Relaxed surfaces of K2UO4 (I4/mmm)

Miller indices refer to the conventional cell with roughly a = 4.3 Å, c = 13.2 Å. A slab's termination, or an adsorbate's site, needn't be the most stable one. Unless it was free, the lattice is the bulk crystal's, which may come from another functional.

A (001) slab (4 K, 8 O and 2 U atoms), relaxed in r2SCAN:
14
Lattice="4.3401 0 0 0 4.3401 0 0 0 26.1446" pbc="T T F"
K 0 0 7.82
O 2.17 2.17 7.854
O 2.17 0 9.758
O 0 2.17 9.758
U 2.17 2.17 9.768
O 2.17 2.17 11.698
K 0 0 11.768
O 0 0 14.447
K 2.17 2.17 14.376
U 0 0 16.376
O 2.17 0 16.386
O 0 2.17 16.386
O 0 0 18.291
K 2.17 2.17 18.324

A (001) slab with CO added as an adsorbate (1 C, 8 K, 17 O and 4 U atoms), relaxed in r2SCAN with the first 14 atoms held:
30
Lattice="4.3401 4.3401 0 -4.3401 4.3401 0 0 0 26.1446" pbc="T T F"
K 0 0 6.57
O -2.17 2.17 6.604
O 2.17 2.17 6.604
K 0 4.34 6.57
U -2.17 2.17 8.518
O 0 2.17 8.508
U 2.17 2.17 8.518
O -2.17 4.34 8.508
O 2.17 4.34 8.508
O 0 6.51 8.508
O -2.17 2.17 10.448
O 2.17 2.17 10.448
K 0 0 10.518
K 0 4.34 10.518
K -2.136 6.529 13.125
K 2.151 6.514 13.122
O 0.037 4.446 13.196
O -0.018 8.597 13.193
O 0.006 2.181 15.023
U 0.009 0.013 15.12
O -2.164 4.35 15.098
U 0.009 4.353 15.12
O 2.182 4.356 15.16
O 0.01 6.527 15.234
O 0.039 0.116 17.041
O -0.02 4.255 17.027
K -2.129 2.191 17.071
K 2.147 2.175 17.109
C -0.67 7.9 19.527
O 0.038 8.511 20.159

A (001) slab with CO added as an adsorbate (1 C, 8 K, 17 O and 4 U atoms), relaxed in r2SCAN with the first 14 atoms held:
30
Lattice="4.3401 4.3401 0 -4.3401 4.3401 0 0 0 26.1446" pbc="T T F"
K 0 0 6.57
O -2.17 2.17 6.604
O 2.17 2.17 6.604
K 0 4.34 6.57
U -2.17 2.17 8.518
O 0 2.17 8.508
U 2.17 2.17 8.518
O -2.17 4.34 8.508
O 2.17 4.34 8.508
O 0 6.51 8.508
O -2.17 2.17 10.448
O 2.17 2.17 10.448
K 0 0 10.518
K 0 4.34 10.518
K -2.17 2.172 13.124
K 2.17 2.173 13.125
O -0.001 0.002 13.195
O 0.001 4.343 13.195
U 0 0.003 15.124
O -0.002 2.173 15.131
O -2.17 4.341 15.131
U 0 4.343 15.124
O 2.17 4.345 15.133
O 0.002 6.513 15.133
O 0.002 0.004 17.04
O -0.002 4.343 17.04
K -2.169 2.174 17.058
K 2.169 2.174 17.074
C -2.098 6.435 20.303
O -2.053 6.38 21.427

A (001) slab (8 K, 16 O and 4 U atoms), relaxed in r2SCAN with the first 14 atoms held:
28
Lattice="4.3401 4.3401 0 -4.3401 4.3401 0 0 0 26.1446" pbc="T T F"
K 0 0 6.57
O -2.17 2.17 6.604
O 2.17 2.17 6.604
K 0 4.34 6.57
U -2.17 2.17 8.518
O 0 2.17 8.508
U 2.17 2.17 8.518
O -2.17 4.34 8.508
O 2.17 4.34 8.508
O 0 6.51 8.508
O -2.17 2.17 10.448
O 2.17 2.17 10.448
K 0 0 10.518
K 0 4.34 10.518
K -2.147 6.496 13.127
K 2.148 6.519 13.127
O -0.042 4.42 13.2
O 0.047 8.597 13.201
O -0.008 2.167 15.045
U -4.337 4.337 15.128
U 0.003 4.337 15.127
O 2.173 4.326 15.087
O -2.167 4.348 15.187
O 0.015 6.506 15.228
O -0.045 0.083 17.039
O 0.051 4.248 17.038
K -2.137 2.153 17.077
K 2.144 2.182 17.076

A (001) slab (8 K, 16 O and 4 U atoms), relaxed in HSE06+D4 with the first 14 atoms held:
28
Lattice="4.3401 4.3401 0 -4.3401 4.3401 0 0 0 26.1446" pbc="T T F"
K 0 0 6.57
O -2.17 2.17 6.604
O 2.17 2.17 6.604
K 0 4.34 6.57
U -2.17 2.17 8.518
O 0 2.17 8.508
U 2.17 2.17 8.518
O -2.17 4.34 8.508
O 2.17 4.34 8.508
O 0 6.51 8.508
O -2.17 2.17 10.448
O 2.17 2.17 10.448
K 0 0 10.518
K 0 4.34 10.518
K -2.17 2.17 13.104
K 2.17 2.17 13.104
O 0 0 13.172
O 0 4.34 13.172
U 0 0 15.066
O 0 2.17 15.073
O -2.17 4.34 15.073
U 0 4.34 15.066
O 2.17 4.34 15.073
O 0 6.51 15.073
O 0 0 16.948
O 0 4.34 16.948
K -2.17 2.17 16.988
K 2.17 2.17 16.988

A (001) slab with CO added as an adsorbate (1 C, 8 K, 17 O and 4 U atoms), relaxed in HSE06+D4 with the first 14 atoms held:
30
Lattice="4.3401 4.3401 0 -4.3401 4.3401 0 0 0 26.1446" pbc="T T F"
K 0 0 6.57
O -2.17 2.17 6.604
O 2.17 2.17 6.604
K 0 4.34 6.57
U -2.17 2.17 8.518
O 0 2.17 8.508
U 2.17 2.17 8.518
O -2.17 4.34 8.508
O 2.17 4.34 8.508
O 0 6.51 8.508
O -2.17 2.17 10.448
O 2.17 2.17 10.448
K 0 0 10.518
K 0 4.34 10.518
K -2.149 6.501 13.104
K 2.147 6.524 13.105
O -0.036 4.422 13.176
O 0.035 8.604 13.173
O -0.013 2.171 14.985
O 2.172 4.328 15.03
U -0.003 0.003 15.065
U 0.002 4.343 15.066
O -2.172 4.358 15.114
O 0.01 6.515 15.159
O -0.034 0.087 16.949
O 0.041 4.26 16.942
K -2.154 2.202 17
K 2.132 2.151 16.982
C 2.957 4.632 19.507
O 3.081 3.559 19.815

A (001) slab with CO added as an adsorbate (1 C, 8 K, 17 O and 4 U atoms), relaxed in HSE06+D4 with the first 14 atoms held:
30
Lattice="4.3401 4.3401 0 -4.3401 4.3401 0 0 0 26.1446" pbc="T T F"
K 0 0 6.57
O -2.17 2.17 6.604
O 2.17 2.17 6.604
K 0 4.34 6.57
U -2.17 2.17 8.518
O 0 2.17 8.508
U 2.17 2.17 8.518
O -2.17 4.34 8.508
O 2.17 4.34 8.508
O 0 6.51 8.508
O -2.17 2.17 10.448
O 2.17 2.17 10.448
K 0 0 10.518
K 0 4.34 10.518
K -2.171 2.172 13.106
K 2.169 2.173 13.107
O -0.002 0.002 13.175
O -0.001 4.343 13.175
U -0.001 0.003 15.069
O -0.003 2.173 15.074
O -2.172 4.341 15.073
U -0.002 4.343 15.069
O 2.169 4.345 15.076
O 0 6.513 15.075
O 0 0.003 16.951
K -2.171 2.173 16.978
K 2.167 2.174 16.983
O -0.002 4.342 16.951
C -2.085 6.417 20.165
O -2.03 6.356 21.283
